Relaxed surfaces of CuInSe2 (I-42d)

Miller indices refer to the conventional cell with roughly a = 5.8 Å, c = 11.6 Å. A slab's termination, or an adsorbate's site, needn't be the most stable one. Unless it was free, the lattice is the bulk crystal's, which may come from another functional.

A (110) slab with C added as an adsorbate (1 C, 4 Cu, 4 In and 8 Se atoms), relaxed in RPBE with the first 8 atoms held:
17
Lattice="7.3096 0 0 -2.4681 6.8803 0 0 0 20.8951" pbc="T T F"
Se 3.735 2.728 5.813
Se -1.251 5.905 5.944
In 3.437 0.31 6.598
Cu 5.785 3.592 6.609
Cu 2.639 3.22 7.925
Se 0.158 2.615 8.043
In -2.434 6.815 8.144
Se 2.415 5.783 8.318
Se 3.666 2.536 10.085
Cu 3.68 0.048 10.314
Se -1.134 5.887 10.27
In -1.075 3.141 10.36
Cu 1.635 0.713 12.069
C 3.392 0.196 12.347
Se 0.067 2.399 12.599
Se 2.546 6.506 12.625
In 2.883 3.22 12.956

A (112) slab (8 Cu, 8 In and 16 Se atoms), relaxed in r2SCAN+rVV10 with the first 16 atoms held:
32
Lattice="7.1004 0 0 0 8.1647 0 0 0 25.2974" pbc="T T F"
Se 4.84 3.958 10.51
Se 1.289 6.248 10.51
Se 4.696 0.125 10.714
Se 1.146 1.917 10.714
Cu 2.406 0 11.447
Cu 5.956 2.041 11.447
In 2.406 4.082 11.447
In 5.956 6.124 11.447
Se 6.043 2.166 13.85
Se 2.492 8.04 13.85
Se 2.349 4.207 14.054
Se 5.899 5.999 14.054
In 0.059 0 14.787
In 3.609 2.041 14.787
Cu 0.059 4.082 14.787
Cu 3.609 6.124 14.787
Se 3.598 2.171 7.194
Se 0.047 8.034 7.193
Se 6.972 4.23 7.345
Se 3.421 5.975 7.343
In 1.129 2.085 8.042
In 4.679 8.12 8.04
Cu 4.714 4.137 8.07
Cu 1.164 6.069 8.072
Se 7.047 3.716 17.213
Se 3.876 5.792 17.209
In 1.361 5.812 17.283
Cu 4.732 7.925 17.346
Se 3.665 1.82 17.375
Cu 1.34 1.865 17.382
Se 0.019 8.055 17.433
In 4.831 3.804 19.122

A (215) slab (12 Cu, 12 In and 24 Se atoms), relaxed in r2SCAN+rVV10 with the first 19 atoms held:
48
Lattice="10.8203 0 0 -3.1191 10.361 0 0 0 24.5402" pbc="T T F"
Se 5.392 4.937 10.351
Cu 3.119 5.724 10.461
Se 7.91 1.555 10.624
In 5.449 2.384 10.893
Se 7.026 8.352 11.004
In 4.659 9.405 11.325
Se 9.168 5.053 11.594
Cu 6.989 6.065 11.757
Se 0.771 1.938 12.078
Cu 9.319 2.725 12.189
Se 0.17 8.917 12.352
In -2.291 9.745 12.62
Se 2.406 5.352 12.731
In 0.039 6.405 13.052
Se 4.547 2.053 13.321
Cu 2.368 3.065 13.484
Se 3.852 9.299 13.805
Cu 1.579 10.086 13.916
Se 6.37 5.917 14.079
Se 6.209 7.681 7.205
In 3.369 7.318 7.318
Se 8.761 4.043 7.575
Se 0.041 0.658 8.004
In 6.822 5.521 8.274
Se -0.739 7.944 8.488
Cu 9.14 2.018 8.679
Cu 7.827 8.716 8.705
Se 1.843 4.515 8.845
Se 4.021 1.006 9.248
In -0.526 5.494 9.18
In 1.623 1.981 9.51
Se 2.913 8.074 9.961
Cu 0.71 9.071 9.977
Se 8.454 2.335 14.418
In 3.88 6.739 14.46
Cu 8.843 0.053 14.64
In 6.06 3.444 15.004
Cu 8.075 7.13 15.061
Se 7.777 9.457 15.171
In -0.417 3.674 15.308
Se -0.666 6.257 15.618
In 2.255 0.448 15.774
Se 1.953 3.02 15.999
Cu 1.253 7.454 16.269
Se 1.3 9.766 16.355
Cu 3.793 4.348 16.891
Se 3.3 6.6 16.939
Se 5.499 2.951 17.383

A (215) slab (12 Cu, 12 In and 24 Se atoms), relaxed in r2SCAN+rVV10 with the first 18 atoms held:
48
Lattice="10.8203 0 0 -3.1191 10.361 0 0 0 24.4348" pbc="T T F"
In 1.579 2.043 10.356
Se 2.968 8.053 10.624
Cu 0.789 9.064 10.788
Se 5.392 4.937 11.109
Cu 3.119 5.724 11.219
Se 7.91 1.555 11.383
In 5.449 2.384 11.651
Se 7.026 8.352 11.762
In 4.659 9.405 12.083
Se 9.168 5.053 12.352
Cu 6.989 6.065 12.515
Se 0.771 1.938 12.836
Cu 9.319 2.725 12.947
Se 0.17 8.917 13.11
In -2.291 9.745 13.379
Se 2.406 5.352 13.489
In 0.039 6.405 13.81
Se 4.547 2.053 14.079
Se 4.826 3.816 6.773
Se 6.923 0.743 7.471
Se 6.441 7.602 7.922
Cu 4.976 1.951 8.146
Cu 3.111 4.102 8.17
Se 8.595 4.004 8.32
In 4.339 8.899 8.533
In 6.223 5.057 8.572
Se -0.048 0.775 8.839
Cu 8.536 1.622 8.991
Se -0.73 8.057 9.255
Cu 7.855 8.857 9.468
Se 1.604 4.592 9.787
In -0.916 5.59 9.837
Se 3.966 0.986 10.033
Cu 2.35 3.007 14.35
In 4.296 6.739 14.533
Se 3.856 9.269 14.592
Cu 1.387 10.123 14.838
Se 6.46 5.558 14.909
Se 8.377 2.295 15.178
Cu 8.948 0.049 15.298
Cu 8.124 6.964 15.689
Se 7.818 9.331 15.895
In -0.502 3.637 16.004
Se -0.575 6.197 16.335
In 2.223 0.442 16.52
In 5.733 2.869 16.514
Se 1.842 2.981 16.753
Se 1.313 9.956 17.194
